Relaxed point defects in Ta2SiTe4 (P21/c)

Each is one defect in a periodic cell, named by the atoms that it adds and removes. Nearby atoms may have rearranged, and its site needn't be the most stable one. Unless it was free, the lattice is the bulk crystal's, which may come from another functional.

One Ta vacancy (Si16Ta31Te64, charge -2, atomic moments summing to 0.7 μB), relaxed in r2SCAN+rVV10:
111
Lattice="-3.8665 7.8652 -12.2471 -3.8665 -7.8652 -12.2471 -15.1639 0 -0.225" pbc="T T T"
Te -21.562 0.83 -22.569
Te -14.012 0.871 -22.375
Ta -16.046 -1.262 -22.193
Ta -8.493 -1.126 -21.98
Ta -16.436 1.268 -20.943
Te -18.468 -0.868 -20.758
Te -10.91 -0.907 -20.59
Te -14.842 -0.868 -19.652
Te -7.259 -0.904 -19.472
Te -14.936 3.055 -19.351
Te -7.415 3.08 -19.3
Ta -16.973 -2.659 -19.169
Ta -9.387 -2.672 -19.049
Si -17.171 0.007 -18.537
Si -9.56 0.05 -18.493
Ta -17.361 2.672 -17.915
Ta -9.787 2.624 -17.775
Te -19.391 -3.042 -17.735
Te -11.808 -3.062 -17.601
Te -19.498 0.895 -17.415
Te -11.931 0.867 -17.261
Te -15.771 -3.046 -16.628
Te -15.766 4.803 -16.632
Te -8.188 -3.065 -16.495
Te -8.186 4.787 -16.509
Te -15.877 0.894 -16.308
Ta -17.899 -1.247 -16.139
Te -8.297 0.873 -16.149
Ta -10.313 -1.254 -16.02
Si -18.101 -3.925 -15.504
Si -18.1 3.951 -15.502
Si -10.507 -3.932 -15.392
Si -10.51 3.92 -15.401
Ta -18.296 1.288 -14.868
Ta -10.712 1.264 -14.744
Te -12.737 -0.887 -14.567
Te -5.145 -0.846 -14.472
Te -12.838 -4.818 -14.269
Te -12.841 3.066 -14.255
Te -5.249 -4.802 -14.165
Te -5.262 3.091 -14.139
Te -16.699 -0.844 -13.598
Te -16.68 6.991 -13.623
Te -9.12 -0.887 -13.458
Te -9.118 6.982 -13.475
Te -16.801 -4.804 -13.292
Te -16.809 3.086 -13.26
Te -9.216 -4.824 -13.158
Ta -18.824 -2.642 -13.094
Te -9.228 3.066 -13.146
Ta -18.825 5.245 -13.105
Ta -11.246 -2.675 -12.985
Ta -11.252 5.196 -12.978
Si -19.026 -7.821 -12.465
Si -11.44 -0.001 -12.354
Si -11.439 7.861 -12.354
Si -3.861 0.022 -12.233
Ta -11.636 -5.206 -11.725
Ta -11.643 2.666 -11.713
Ta -4.047 -5.187 -11.62
Ta -4.061 2.709 -11.593
Te -13.665 -3.062 -11.547
Te -6.068 -3.021 -11.464
Te -13.671 4.812 -11.542
Te -6.049 4.889 -11.405
Te -13.769 -6.995 -11.241
Te -6.162 -7.035 -11.205
Te -13.772 0.873 -11.233
Te -6.183 0.896 -11.125
Te -17.621 -3.027 -10.58
Te -17.671 4.886 -10.546
Te -10.039 -3.066 -10.441
Te -10.047 4.811 -10.432
Te -17.733 0.899 -10.238
Te -10.149 0.877 -10.122
Ta -12.172 -1.266 -9.953
Ta -4.585 -1.275 -9.857
Si -12.368 -3.934 -9.324
Si -12.373 3.936 -9.32
Si -4.789 -4.082 -9.216
Si -4.795 3.982 -9.183
Ta -12.57 1.265 -8.691
Ta -4.986 1.264 -8.581
Te -14.594 -0.879 -8.521
Te -7.001 -0.887 -8.406
Te -14.701 -4.803 -8.214
Te -14.701 3.065 -8.207
Te -7.037 -4.782 -8.121
Te -7.112 3.047 -8.09
Te -10.971 -0.877 -7.413
Te -3.4 -0.888 -7.301
Te -11.079 3.061 -7.096
Te -3.498 3.041 -6.981
Ta -13.104 -2.666 -6.926
Ta -5.529 -2.683 -6.787
Si -13.3 0.004 -6.295
Si -5.718 -0.016 -6.18
Ta -13.498 2.677 -5.663
Te -15.527 -3.061 -5.494
Ta -5.914 2.653 -5.547
Te -7.942 -3.079 -5.374
Te -15.627 0.883 -5.186
Te -8.046 0.868 -5.06
Te -12.003 0.884 -4.077
Te -4.424 0.866 -3.952
Ta -14.03 -1.266 -3.902
Ta -6.454 -1.28 -3.769
Ta -14.423 1.261 -2.638
Ta -6.841 1.259 -2.514
Te -8.869 -0.88 -2.334
Te -1.283 -0.875 -2.262
